Relaxed structures from a DFT study of C on S's site in free-standing monolayer 2H-MoS2

They can include metastable forms and reference structures, such as a clean host or a free molecule. Learned potentials proposed many of the starting structures, and made any amorphous part.

A slab (CMo81S161), relaxed in r2SCAN+rVV10:
243
Lattice="28.5506 0 0 -14.2753 24.7256 0 0 0 19" pbc="T T F"
S 0 1.832 7.834
S 3.209 1.819 7.96
S 6.363 1.828 8.016
S 9.525 1.831 8.039
S 12.691 1.832 8.049
S 15.859 1.832 8.049
S 19.026 1.831 8.04
S 22.187 1.828 8.016
S 25.341 1.819 7.961
S -1.594 4.617 7.96
S 1.594 4.617 7.96
S 4.765 4.583 8.008
S 7.937 4.581 8.034
S 11.106 4.58 8.048
S 17.445 4.58 8.048
S 20.614 4.581 8.034
S 23.785 4.583 8.009
S -3.179 7.344 8.016
S 3.179 7.344 8.016
S 6.349 7.33 8.034
S 9.52 7.328 8.047
S 19.031 7.328 8.047
S 22.202 7.33 8.034
S 0 7.356 8
S -4.762 10.08 8.039
S -1.589 10.088 8.03
S 1.589 10.088 8.03
S 4.762 10.08 8.039
S 7.933 10.075 8.048
S 20.617 10.075 8.048
S -6.346 12.822 8.049
S -3.174 12.826 8.045
S 0 12.829 8.042
S 3.174 12.826 8.045
S 6.346 12.822 8.049
S -7.93 15.566 8.049
S -4.758 15.568 8.049
S -1.586 15.571 8.049
S 1.586 15.571 8.049
S 4.758 15.568 8.049
S 7.93 15.566 8.049
S 11.103 15.565 8.048
S 14.275 15.565 8.047
S 17.448 15.565 8.048
S -9.513 18.309 8.04
S -6.34 18.311 8.045
S -3.17 18.314 8.049
S 0 18.315 8.05
S 3.17 18.314 8.049
S 6.34 18.311 8.045
S 9.513 18.309 8.04
S 12.688 18.309 8.034
S 15.863 18.309 8.034
S -11.091 21.048 8.016
S 11.091 21.048 8.016
S -7.919 21.053 8.03
S -4.751 21.058 8.042
S -1.584 21.061 8.049
S 1.584 21.061 8.049
S 4.751 21.058 8.043
S 7.919 21.053 8.03
S 14.275 21.055 8.009
S -12.66 23.784 7.96
S -9.491 23.795 8
S -6.33 23.805 8.03
S -3.166 23.808 8.045
S 0 23.809 8.049
S 3.166 23.808 8.045
S 6.33 23.805 8.03
S 9.491 23.795 8.001
S 12.66 23.784 7.96
S 14.275 4.58 8.052
S 12.69 7.327 8.053
S 15.861 7.327 8.053
S 11.104 10.074 8.053
S 14.275 10.073 8.055
S 17.446 10.074 8.053
S 9.518 12.82 8.052
S 12.689 12.819 8.053
S 15.861 12.82 8.053
S 19.033 12.82 8.052
Mo 0 0.011 9.465
Mo -1.576 2.742 9.466
Mo 1.576 2.742 9.465
Mo 4.755 2.738 9.548
Mo 23.795 2.738 9.549
Mo -3.162 5.497 9.548
Mo 0 5.503 9.53
Mo 3.162 5.497 9.548
Mo -12.682 21.986 9.548
Mo 12.682 21.986 9.549
Mo -11.095 24.721 9.53
Mo 11.095 24.721 9.53
Mo 9.519 -0.001 9.595
Mo 12.69 0 9.604
Mo 15.861 0 9.604
Mo 19.032 -0.001 9.595
Mo 7.93 2.746 9.586
Mo 11.103 2.747 9.602
Mo 14.275 2.748 9.606
Mo 17.448 2.747 9.602
Mo 20.621 2.746 9.587
Mo 6.34 5.492 9.58
Mo 9.515 5.494 9.599
Mo 12.689 5.495 9.607
Mo 15.862 5.495 9.607
Mo 19.036 5.494 9.599
Mo 22.211 5.492 9.58
Mo -4.757 8.242 9.586
Mo -1.586 8.247 9.572
Mo 1.586 8.247 9.572
Mo 4.757 8.242 9.586
Mo 7.929 8.24 9.599
Mo 11.102 8.241 9.607
Mo 14.275 8.242 9.61
Mo 17.448 8.241 9.607
Mo 20.622 8.24 9.599
Mo -6.345 10.989 9.602
Mo -3.173 10.991 9.595
Mo 0 10.992 9.59
Mo 3.172 10.991 9.595
Mo 6.344 10.989 9.602
Mo 9.517 10.989 9.607
Mo 12.689 10.989 9.61
Mo 15.862 10.989 9.61
Mo 19.034 10.989 9.607
Mo -7.931 13.736 9.606
Mo -4.759 13.737 9.604
Mo -1.586 13.738 9.602
Mo 1.586 13.738 9.602
Mo 4.759 13.737 9.604
Mo 7.931 13.736 9.606
Mo 11.103 13.737 9.607
Mo 14.275 13.737 9.607
Mo 17.447 13.737 9.607
Mo -9.517 16.484 9.602
Mo -6.344 16.483 9.604
Mo -3.172 16.484 9.605
Mo 0 16.484 9.605
Mo 3.172 16.484 9.605
Mo 6.344 16.483 9.604
Mo 9.517 16.484 9.602
Mo 12.69 16.486 9.599
Mo 15.861 16.486 9.599
Mo -11.103 19.232 9.586
Mo -7.929 19.23 9.595
Mo -4.757 19.23 9.602
Mo -1.586 19.231 9.605
Mo 1.586 19.231 9.606
Mo 4.757 19.23 9.602
Mo 7.929 19.23 9.595
Mo 11.103 19.232 9.587
Mo 14.275 19.236 9.581
Mo -9.513 21.976 9.572
Mo -6.342 21.977 9.59
Mo -3.171 21.978 9.602
Mo 0 21.978 9.605
Mo 3.171 21.978 9.602
Mo 6.342 21.977 9.591
Mo 9.513 21.976 9.572
Mo -7.927 24.723 9.572
Mo 7.927 24.723 9.572
C 0 1.832 10.321
S 3.125 1.827 11.072
S 6.327 1.829 11.126
S 22.224 1.829 11.126
S 25.426 1.827 11.072
S -1.558 4.54 11.072
S 1.558 4.54 11.072
S 4.736 4.566 11.114
S 7.918 4.575 11.144
S 20.632 4.575 11.145
S 23.815 4.566 11.114
S -3.161 7.312 11.126
S 0 7.312 11.114
S 3.161 7.312 11.126
S 6.335 7.317 11.144
S 22.215 7.317 11.144
S -1.584 10.066 11.142
S 1.584 10.066 11.142
S 12.692 18.328 11.145
S 15.858 18.328 11.145
S -11.109 21.079 11.126
S -7.936 21.068 11.142
S 7.936 21.068 11.142
S 11.109 21.079 11.126
S 14.275 21.089 11.114
S -9.529 23.817 11.114
S -6.352 23.812 11.142
S 6.352 23.812 11.142
S 9.529 23.817 11.114
S -12.709 23.853 11.072
S 12.709 23.853 11.072
S 9.509 1.831 11.15
S 12.687 1.832 11.16
S 15.864 1.832 11.16
S 19.042 1.831 11.15
S 11.098 4.578 11.159
S 14.275 4.579 11.163
S 17.453 4.578 11.159
S 9.511 7.323 11.157
S 12.687 7.325 11.164
S 15.863 7.325 11.164
S 19.039 7.323 11.158
S -4.754 10.067 11.15
S 4.754 10.067 11.15
S 7.927 10.069 11.159
S 11.101 10.072 11.164
S 14.275 10.073 11.166
S 17.449 10.072 11.164
S 20.623 10.069 11.158
S -6.344 12.819 11.16
S -3.171 12.817 11.156
S 0 12.817 11.154
S 3.171 12.817 11.156
S 6.344 12.819 11.16
S 9.517 12.821 11.163
S 12.689 12.823 11.164
S 15.861 12.823 11.164
S 19.034 12.821 11.163
S -7.932 15.57 11.16
S -4.759 15.568 11.161
S -1.586 15.567 11.16
S 1.586 15.567 11.16
S 4.759 15.568 11.161
S 7.932 15.57 11.16
S 11.105 15.573 11.159
S 14.275 15.574 11.158
S 17.446 15.573 11.159
S -9.521 18.322 11.15
S -6.347 18.318 11.156
S -3.173 18.316 11.16
S 0 18.315 11.162
S 3.173 18.316 11.16
S 6.347 18.318 11.157
S 9.521 18.322 11.15
S -4.762 21.064 11.154
S -1.587 21.063 11.16
S 1.587 21.063 11.16
S 4.762 21.064 11.154
S -3.176 23.811 11.156
S 0 23.81 11.161
S 3.176 23.81 11.156

A slab (CMo36S71, charge -1, net moment 1 μB), relaxed in rev-vdW-DF2:
108
Lattice="19.0201 0 0 -9.5101 16.4719 0 0 0 19" pbc="T T F"
S 0 1.83 7.826
S 3.187 1.822 7.981
S 6.347 1.827 8.025
S 9.51 1.829 8.037
S 12.674 1.827 8.025
S 15.833 1.822 7.982
S -1.586 4.595 7.982
S 1.586 4.595 7.981
S 4.757 4.577 8.019
S 7.926 4.575 8.037
S 11.094 4.574 8.038
S 14.263 4.577 8.02
S -3.17 7.328 8.025
S 0 7.337 8.013
S 3.17 7.328 8.025
S 6.34 7.322 8.037
S 9.51 7.321 8.042
S 12.681 7.322 8.038
S -4.754 10.067 8.038
S -1.585 10.072 8.034
S 1.585 10.072 8.034
S 4.754 10.067 8.037
S 7.924 10.066 8.037
S 11.097 10.066 8.038
S -6.334 12.807 8.025
S -3.165 12.809 8.033
S 0 12.811 8.036
S 3.165 12.809 8.034
S 6.334 12.808 8.025
S 9.51 12.809 8.019
S -7.909 15.546 7.981
S -4.741 15.549 8.013
S 4.741 15.549 8.013
S 7.909 15.546 7.982
S -1.58 15.554 8.033
S 1.581 15.554 8.034
Mo 0 0.059 9.504
Mo -1.533 2.716 9.504
Mo 1.534 2.716 9.503
Mo 3.171 0 9.559
Mo 15.849 0 9.56
Mo 4.747 2.741 9.575
Mo 7.922 2.742 9.602
Mo 11.099 2.742 9.603
Mo 14.273 2.741 9.576
Mo -3.162 5.486 9.576
Mo 0 5.491 9.56
Mo 3.162 5.486 9.575
Mo 6.335 5.488 9.598
Mo 9.51 5.489 9.607
Mo 12.685 5.488 9.599
Mo -4.751 8.235 9.603
Mo -1.583 8.236 9.593
Mo 1.583 8.236 9.593
Mo 4.751 8.235 9.602
Mo 7.923 8.237 9.607
Mo 11.097 8.237 9.607
Mo -6.339 10.986 9.602
Mo -3.169 10.982 9.604
Mo 0 10.982 9.604
Mo 3.168 10.982 9.604
Mo 6.339 10.986 9.602
Mo 9.51 10.987 9.599
Mo -7.925 13.736 9.575
Mo -4.754 13.728 9.593
Mo -1.584 13.726 9.603
Mo 1.584 13.726 9.604
Mo 4.753 13.728 9.593
Mo 7.925 13.736 9.576
Mo -3.171 16.47 9.593
Mo 0 16.47 9.604
Mo 3.171 16.47 9.594
C 0 1.83 10.512
S 3.112 1.831 11.116
S 15.909 1.831 11.117
S -1.556 4.524 11.117
S 1.557 4.524 11.116
S 4.735 4.564 11.15
S 9.51 12.835 11.15
S -7.955 15.607 11.116
S 7.955 15.607 11.117
S 6.32 1.829 11.159
S 9.51 1.829 11.17
S 12.7 1.829 11.16
S 7.918 4.572 11.17
S 11.102 4.572 11.17
S 14.285 4.564 11.151
S -3.159 7.304 11.16
S 0 7.302 11.151
S 3.159 7.304 11.159
S 6.334 7.316 11.17
S 9.51 7.321 11.174
S 12.686 7.317 11.17
S -4.754 10.067 11.17
S -1.584 10.061 11.169
S 1.584 10.061 11.169
S 4.754 10.067 11.17
S 7.926 10.074 11.17
S 11.094 10.074 11.17
S -6.349 12.83 11.159
S -3.174 12.815 11.168
S 0 12.811 11.172
S 3.174 12.815 11.169
S 6.349 12.829 11.159
S -4.771 15.566 11.15
S -1.59 15.558 11.168
S 1.59 15.558 11.169
S 4.771 15.566 11.151

A slab (CMo81S161, charge -1, net moment 1 μB), relaxed in r2SCAN+rVV10:
243
Lattice="28.5506 0 0 -14.2753 24.7256 0 0 0 19" pbc="T T F"
S 0 1.832 7.814
S 3.192 1.822 7.969
S 6.355 1.828 8.026
S 22.196 1.828 8.026
S 25.358 1.822 7.969
S -1.588 4.601 7.969
S 1.588 4.601 7.969
S 4.763 4.581 8.017
S 7.935 4.578 8.048
S 20.616 4.578 8.048
S 23.788 4.581 8.017
S -3.174 7.337 8.026
S 0 7.347 8.011
S 3.174 7.337 8.026
S 6.346 7.33 8.048
S 22.205 7.33 8.048
S -1.587 10.086 8.045
S 1.587 10.086 8.045
S 12.687 18.312 8.048
S 15.864 18.312 8.048
S -11.094 21.056 8.026
S -7.92 21.055 8.046
S 7.92 21.055 8.045
S 11.095 21.056 8.026
S 14.275 21.057 8.016
S -12.671 23.797 7.969
S -9.498 23.799 8.011
S -6.333 23.804 8.046
S 6.333 23.804 8.045
S 9.498 23.799 8.011
S 12.671 23.797 7.969
S 9.522 1.829 8.056
S 12.691 1.83 8.069
S 15.86 1.83 8.069
S 19.029 1.829 8.056
S 11.105 4.578 8.066
S 14.275 4.578 8.072
S 17.446 4.578 8.066
S 9.518 7.327 8.065
S 12.69 7.326 8.074
S 15.861 7.326 8.073
S 19.033 7.327 8.065
S -4.759 10.079 8.056
S 4.759 10.079 8.056
S 7.931 10.075 8.066
S 11.103 10.074 8.073
S 14.275 10.073 8.076
S 17.447 10.074 8.073
S 20.62 10.075 8.066
S -6.344 12.823 8.069
S -3.172 12.827 8.064
S 0 12.829 8.062
S 3.172 12.827 8.064
S 6.344 12.823 8.069
S 9.516 12.821 8.072
S 12.689 12.82 8.073
S 15.862 12.82 8.073
S 19.034 12.821 8.072
S -7.929 15.567 8.069
S -4.756 15.569 8.07
S -1.585 15.571 8.071
S 1.585 15.571 8.071
S 4.756 15.569 8.07
S 7.929 15.567 8.069
S 11.101 15.567 8.066
S 14.275 15.567 8.065
S 17.449 15.567 8.066
S -9.512 18.312 8.056
S -6.339 18.312 8.064
S -3.169 18.314 8.071
S 0 18.315 8.073
S 3.169 18.314 8.071
S 6.339 18.312 8.064
S 9.512 18.312 8.056
S -4.751 21.058 8.062
S -1.584 21.06 8.071
S 1.584 21.06 8.071
S 4.751 21.058 8.062
S -3.167 23.807 8.064
S 0 23.808 8.07
S 3.167 23.807 8.064
Mo 3.172 0 9.538
Mo 25.379 0 9.538
Mo 0 0.058 9.474
Mo -1.536 2.719 9.475
Mo 1.536 2.719 9.474
Mo 0 5.494 9.538
Mo 6.343 -0.002 9.584
Mo 9.516 -0.002 9.611
Mo 12.689 -0.002 9.624
Mo 15.862 -0.002 9.624
Mo 19.035 -0.002 9.611
Mo 22.208 -0.002 9.584
Mo 4.747 2.742 9.558
Mo 7.924 2.743 9.6
Mo 11.1 2.745 9.62
Mo 14.275 2.746 9.626
Mo 17.45 2.745 9.619
Mo 20.627 2.743 9.599
Mo 23.803 2.742 9.558
Mo -3.162 5.488 9.558
Mo 3.162 5.488 9.558
Mo 6.336 5.49 9.592
Mo 9.512 5.491 9.616
Mo 12.688 5.493 9.627
Mo 15.863 5.493 9.626
Mo 19.039 5.491 9.615
Mo 22.214 5.49 9.592
Mo -4.751 8.238 9.599
Mo -1.583 8.241 9.584
Mo 1.583 8.241 9.584
Mo 4.751 8.238 9.599
Mo 7.925 8.239 9.615
Mo 11.1 8.24 9.626
Mo 14.275 8.241 9.63
Mo 17.45 8.24 9.626
Mo 20.625 8.239 9.615
Mo -6.341 10.988 9.619
Mo -3.17 10.989 9.611
Mo 0 10.99 9.607
Mo 3.17 10.989 9.611
Mo 6.341 10.988 9.619
Mo 9.514 10.989 9.626
Mo 12.688 10.99 9.63
Mo 15.862 10.99 9.63
Mo 19.036 10.989 9.626
Mo -7.929 13.737 9.626
Mo -4.757 13.737 9.624
Mo -1.586 13.738 9.622
Mo 1.586 13.738 9.622
Mo 4.757 13.737 9.624
Mo 7.929 13.737 9.626
Mo 11.102 13.739 9.626
Mo 14.275 13.74 9.627
Mo 17.448 13.739 9.626
Mo -9.516 16.487 9.62
Mo -6.343 16.485 9.624
Mo -3.171 16.484 9.627
Mo 0 16.484 9.628
Mo 3.171 16.484 9.627
Mo 6.343 16.485 9.624
Mo 9.516 16.487 9.62
Mo 12.689 16.49 9.615
Mo 15.862 16.49 9.616
Mo -11.103 19.239 9.6
Mo -7.929 19.233 9.611
Mo -4.757 19.231 9.622
Mo -1.586 19.231 9.628
Mo 1.586 19.231 9.628
Mo 4.757 19.231 9.622
Mo 7.929 19.233 9.611
Mo 11.103 19.239 9.6
Mo 14.275 19.24 9.592
Mo -12.69 21.991 9.558
Mo -9.516 21.981 9.584
Mo -6.343 21.978 9.607
Mo -3.172 21.977 9.622
Mo 0 21.977 9.627
Mo 3.172 21.977 9.622
Mo 6.343 21.978 9.607
Mo 9.516 21.981 9.584
Mo 12.69 21.991 9.558
C 0 1.832 10.484
S 3.106 1.833 11.082
S 6.314 1.829 11.137
S 22.236 1.829 11.137
S 25.445 1.833 11.082
S -1.554 4.521 11.082
S 1.554 4.521 11.082
S 4.73 4.562 11.124
S 23.821 4.562 11.124
S -3.155 7.301 11.137
S 0 7.299 11.124
S 3.155 7.301 11.137
S -11.116 21.09 11.137
S 11.116 21.09 11.137
S 14.275 21.096 11.124
S -9.54 23.823 11.124
S 9.54 23.823 11.124
S -12.723 23.867 11.082
S 12.723 23.867 11.082
S 9.502 1.83 11.166
S 12.685 1.831 11.179
S 15.866 1.831 11.179
S 19.048 1.83 11.166
S 7.912 4.572 11.158
S 11.094 4.575 11.176
S 14.275 4.577 11.182
S 17.457 4.575 11.176
S 20.639 4.572 11.158
S 6.329 7.313 11.158
S 9.507 7.32 11.174
S 12.686 7.323 11.183
S 15.865 7.323 11.183
S 19.044 7.32 11.174
S 22.222 7.313 11.158
S -4.75 10.061 11.166
S -1.582 10.059 11.156
S 1.582 10.059 11.156
S 4.75 10.061 11.166
S 7.923 10.067 11.176
S 11.099 10.072 11.183
S 14.275 10.073 11.186
S 17.452 10.072 11.183
S 20.627 10.067 11.176
S -6.342 12.817 11.179
S -3.17 12.815 11.175
S 0 12.813 11.173
S 3.17 12.815 11.175
S 6.342 12.817 11.179
S 9.515 12.822 11.182
S 12.689 12.825 11.183
S 15.862 12.825 11.183
S 19.036 12.822 11.182
S -7.932 15.572 11.179
S -4.759 15.568 11.181
S -1.586 15.566 11.182
S 1.586 15.566 11.182
S 4.759 15.568 11.181
S 7.932 15.572 11.179
S 11.105 15.577 11.176
S 14.275 15.58 11.174
S 17.446 15.577 11.176
S -9.523 18.329 11.166
S -6.349 18.32 11.175
S -3.174 18.316 11.182
S 0 18.315 11.184
S 3.174 18.316 11.182
S 6.349 18.32 11.175
S 9.523 18.329 11.165
S 12.692 18.335 11.158
S 15.858 18.335 11.158
S -7.941 21.073 11.156
S -4.765 21.066 11.173
S -1.588 21.064 11.182
S 1.588 21.064 11.182
S 4.765 21.066 11.173
S 7.941 21.073 11.156
S -6.359 23.813 11.157
S -3.179 23.811 11.175
S 0 23.81 11.181
S 3.179 23.811 11.175
S 6.359 23.814 11.156

A slab (CMo36S71, charge -2), relaxed in rev-vdW-DF2:
108
Lattice="19.0201 0 0 -9.5101 16.4719 0 0 0 19" pbc="T T F"
S 0 1.831 7.811
S 3.173 1.829 8.006
S 6.343 1.824 8.039
S 12.678 1.824 8.04
S 15.847 1.829 8.008
S -1.586 4.579 8.007
S 1.586 4.579 8.007
S 4.758 4.577 8.035
S 14.262 4.577 8.036
S -3.166 7.326 8.04
S 0 7.325 8.034
S 3.166 7.327 8.039
S -6.334 12.812 8.039
S 6.333 12.812 8.04
S 9.51 12.807 8.036
S -7.925 15.554 8.008
S -4.753 15.555 8.034
S 4.753 15.555 8.035
S 7.924 15.555 8.009
S 9.511 1.825 8.052
S 7.926 4.572 8.051
S 11.094 4.572 8.052
S 6.337 7.323 8.051
S 9.51 7.321 8.056
S 12.683 7.323 8.052
S -4.751 10.068 8.052
S -1.583 10.07 8.051
S 1.583 10.07 8.051
S 4.751 10.069 8.052
S 7.921 10.067 8.052
S 11.099 10.067 8.052
S -3.166 12.812 8.051
S 0 12.812 8.054
S 3.166 12.812 8.052
S -1.583 15.553 8.051
S 1.583 15.553 8.052
Mo 0 0.105 9.538
Mo -1.496 2.695 9.537
Mo 1.496 2.695 9.535
Mo 3.162 0.004 9.582
Mo 15.858 0.004 9.584
Mo 4.754 2.747 9.594
Mo 7.921 2.739 9.616
Mo 11.099 2.739 9.617
Mo 14.266 2.747 9.595
Mo 0 5.483 9.582
Mo 3.172 5.489 9.594
Mo 6.337 5.489 9.612
Mo 9.51 5.487 9.62
Mo 12.683 5.489 9.613
Mo 15.849 5.489 9.595
Mo -4.747 8.236 9.616
Mo -1.581 8.234 9.611
Mo 1.581 8.234 9.611
Mo 4.747 8.236 9.616
Mo 7.922 8.237 9.62
Mo 11.098 8.237 9.62
Mo -6.336 10.988 9.616
Mo -3.167 10.983 9.62
Mo 0 10.982 9.621
Mo 3.167 10.983 9.62
Mo 6.336 10.988 9.617
Mo 9.51 10.984 9.612
Mo -4.755 13.731 9.611
Mo -1.584 13.726 9.621
Mo 1.584 13.726 9.621
Mo 4.755 13.731 9.612
Mo 7.928 13.725 9.595
Mo 11.093 13.725 9.595
Mo -3.174 16.469 9.61
Mo 0 16.468 9.62
Mo 3.174 16.469 9.612
C 0 1.832 10.593
S 3.111 1.842 11.139
S 15.909 1.842 11.141
S -1.565 4.519 11.14
S 1.566 4.519 11.139
S -7.965 15.602 11.14
S 7.966 15.602 11.141
S 6.32 1.828 11.177
S 9.51 1.828 11.184
S 12.7 1.828 11.178
S 4.739 4.566 11.165
S 7.918 4.571 11.183
S 11.101 4.571 11.183
S 14.281 4.567 11.166
S -3.158 7.305 11.178
S 0 7.295 11.169
S 3.159 7.305 11.177
S 6.333 7.317 11.183
S 9.51 7.321 11.185
S 12.687 7.317 11.183
S -4.753 10.067 11.184
S -1.583 10.06 11.185
S 1.583 10.06 11.185
S 4.753 10.067 11.184
S 7.924 10.073 11.183
S 11.096 10.073 11.183
S -6.348 12.829 11.178
S -3.175 12.816 11.185
S 0 12.812 11.189
S 3.174 12.816 11.185
S 6.348 12.829 11.179
S 9.51 12.829 11.166
S -4.778 15.57 11.169
S -1.592 15.558 11.185
S 1.591 15.558 11.185
S 4.778 15.57 11.171

A slab (CMo81S161, charge -2), relaxed in r2SCAN+rVV10:
243
Lattice="28.5506 0 0 -14.2753 24.7256 0 0 0 19" pbc="T T F"
S 0 1.833 7.814
S 3.174 1.831 8.016
S 6.347 1.825 8.05
S 25.376 1.831 8.018
S -1.587 4.581 8.017
S 1.587 4.581 8.016
S 4.761 4.58 8.045
S 23.789 4.58 8.046
S 0 7.33 8.044
S 3.168 7.331 8.05
S 14.275 21.058 8.046
S -12.69 23.808 8.017
S -9.515 23.808 8.044
S 9.515 23.809 8.046
S 12.689 23.808 8.018
S 9.516 1.825 8.069
S 12.689 1.827 8.072
S 15.862 1.827 8.072
S 19.035 1.828 8.068
S 22.205 1.825 8.051
S 7.93 4.574 8.064
S 11.102 4.575 8.071
S 14.275 4.575 8.072
S 17.449 4.575 8.071
S 20.621 4.574 8.064
S -3.168 7.331 8.05
S 6.34 7.328 8.064
S 9.513 7.324 8.071
S 12.688 7.324 8.072
S 15.863 7.324 8.072
S 19.038 7.324 8.07
S 22.211 7.328 8.064
S -4.753 10.075 8.069
S -1.584 10.078 8.064
S 1.584 10.078 8.064
S 4.753 10.076 8.069
S 7.927 10.074 8.071
S 11.1 10.073 8.072
S 14.275 10.073 8.073
S 17.45 10.073 8.072
S 20.624 10.074 8.071
S -6.341 12.822 8.072
S -3.17 12.823 8.072
S 0 12.824 8.071
S 3.17 12.823 8.072
S 6.341 12.822 8.072
S 9.514 12.822 8.072
S 12.688 12.823 8.072
S 15.863 12.823 8.072
S 19.037 12.822 8.072
S -7.927 15.57 8.072
S -4.756 15.57 8.073
S -1.585 15.57 8.074
S 1.585 15.57 8.074
S 4.756 15.57 8.073
S 7.927 15.57 8.072
S 11.1 15.571 8.071
S 14.275 15.572 8.07
S 17.45 15.571 8.071
S -9.514 18.318 8.068
S -6.341 18.316 8.072
S -3.17 18.315 8.074
S 0 18.315 8.074
S 3.17 18.315 8.074
S 6.341 18.316 8.072
S 9.514 18.318 8.068
S 12.685 18.318 8.064
S 15.865 18.318 8.064
S -11.097 21.064 8.05
S -7.926 21.062 8.064
S -4.755 21.061 8.071
S -1.585 21.061 8.074
S 1.585 21.061 8.074
S 4.755 21.061 8.071
S 7.926 21.062 8.065
S 11.097 21.064 8.051
S -6.342 23.806 8.064
S -3.171 23.806 8.072
S 0 23.807 8.073
S 3.171 23.806 8.072
S 6.342 23.806 8.065
Mo 0 0.11 9.534
Mo -1.493 2.694 9.533
Mo 1.493 2.694 9.531
Mo 3.163 0.005 9.58
Mo 6.339 -0.002 9.61
Mo 22.211 -0.002 9.611
Mo 25.388 0.005 9.582
Mo 4.757 2.75 9.591
Mo 7.924 2.74 9.618
Mo 11.101 2.743 9.625
Mo 14.275 2.744 9.627
Mo 17.45 2.743 9.625
Mo 20.627 2.74 9.618
Mo 23.794 2.75 9.593
Mo 0 5.485 9.58
Mo 3.174 5.492 9.591
Mo 6.34 5.492 9.612
Mo 9.513 5.49 9.624
Mo 12.688 5.491 9.626
Mo 15.863 5.491 9.626
Mo 19.037 5.491 9.623
Mo 22.211 5.492 9.613
Mo 25.377 5.492 9.593
Mo -4.749 8.24 9.618
Mo -1.582 8.239 9.61
Mo 1.582 8.239 9.61
Mo 4.749 8.24 9.618
Mo 7.925 8.241 9.624
Mo 11.1 8.24 9.626
Mo 14.275 8.24 9.627
Mo 17.451 8.24 9.626
Mo 20.626 8.241 9.624
Mo -6.34 10.989 9.625
Mo -3.168 10.99 9.624
Mo 0 10.991 9.622
Mo 3.168 10.99 9.624
Mo 6.34 10.989 9.625
Mo 9.513 10.99 9.626
Mo 12.688 10.99 9.627
Mo 15.863 10.99 9.627
Mo 19.037 10.99 9.626
Mo -7.927 13.738 9.627
Mo -4.755 13.738 9.628
Mo -1.585 13.738 9.628
Mo 1.585 13.738 9.628
Mo 4.755 13.738 9.628
Mo 7.927 13.738 9.627
Mo 11.101 13.739 9.626
Mo 14.275 13.74 9.626
Mo 17.45 13.739 9.626
Mo -9.514 16.488 9.625
Mo -6.342 16.486 9.628
Mo -3.17 16.485 9.629
Mo 0 16.485 9.63
Mo 3.17 16.485 9.629
Mo 6.342 16.486 9.628
Mo 9.514 16.488 9.625
Mo 12.688 16.489 9.623
Mo 15.863 16.489 9.623
Mo -11.1 19.24 9.618
Mo -7.929 19.233 9.623
Mo -4.756 19.231 9.628
Mo -1.585 19.23 9.63
Mo 1.585 19.23 9.63
Mo 4.756 19.231 9.628
Mo 7.929 19.233 9.623
Mo 11.1 19.241 9.618
Mo 14.275 19.236 9.613
Mo -9.518 21.984 9.61
Mo -6.343 21.977 9.622
Mo -3.171 21.976 9.628
Mo 0 21.976 9.629
Mo 3.171 21.976 9.628
Mo 6.343 21.977 9.623
Mo 9.518 21.984 9.611
Mo 12.693 21.977 9.593
Mo 15.858 21.977 9.592
Mo -4.759 24.721 9.624
Mo -1.586 24.722 9.628
Mo 1.586 24.722 9.628
Mo 4.759 24.723 9.623
C 0 1.833 10.58
S 3.111 1.843 11.126
S 25.44 1.843 11.127
S -1.565 4.521 11.127
S 1.566 4.52 11.126
S -12.731 23.856 11.127
S 12.731 23.856 11.127
S 6.321 1.829 11.165
S 9.509 1.828 11.178
S 12.687 1.829 11.182
S 15.864 1.829 11.182
S 19.042 1.829 11.178
S 22.23 1.829 11.167
S 4.74 4.568 11.152
S 7.92 4.573 11.173
S 11.098 4.575 11.18
S 14.275 4.576 11.182
S 17.453 4.575 11.18
S 20.631 4.573 11.173
S 23.811 4.568 11.154
S -3.158 7.307 11.166
S 0 7.298 11.156
S 3.158 7.307 11.165
S 6.334 7.319 11.173
S 9.51 7.322 11.178
S 12.687 7.324 11.181
S 15.864 7.324 11.181
S 19.04 7.322 11.178
S 22.216 7.319 11.173
S -4.752 10.068 11.178
S -1.582 10.064 11.174
S 1.582 10.064 11.174
S 4.752 10.068 11.178
S 7.925 10.071 11.18
S 11.1 10.073 11.181
S 14.275 10.073 11.181
S 17.451 10.073 11.181
S 20.626 10.071 11.18
S -6.341 12.82 11.182
S -3.17 12.819 11.182
S 0 12.818 11.183
S 3.17 12.819 11.182
S 6.341 12.82 11.182
S 9.514 12.822 11.182
S 12.688 12.824 11.181
S 15.862 12.824 11.181
S 19.036 12.822 11.182
S -7.93 15.571 11.182
S -4.757 15.569 11.184
S -1.585 15.568 11.185
S 1.585 15.568 11.185
S 4.757 15.569 11.184
S 7.93 15.571 11.182
S 11.102 15.574 11.18
S 14.275 15.575 11.178
S 17.448 15.574 11.18
S -9.519 18.323 11.178
S -6.345 18.319 11.182
S -3.172 18.316 11.185
S 0 18.315 11.186
S 3.172 18.316 11.185
S 6.345 18.319 11.182
S 9.519 18.323 11.178
S 12.69 18.327 11.173
S 15.861 18.327 11.173
S -11.112 21.084 11.166
S -7.937 21.071 11.174
S -4.761 21.064 11.182
S -1.586 21.062 11.185
S 1.586 21.062 11.185
S 4.76 21.064 11.182
S 7.937 21.071 11.175
S 11.113 21.084 11.167
S 14.276 21.082 11.154
S -9.542 23.824 11.156
S -6.355 23.811 11.174
S -3.175 23.808 11.182
S 0 23.808 11.184
S 3.175 23.808 11.182
S 6.355 23.811 11.175
S 9.542 23.824 11.157
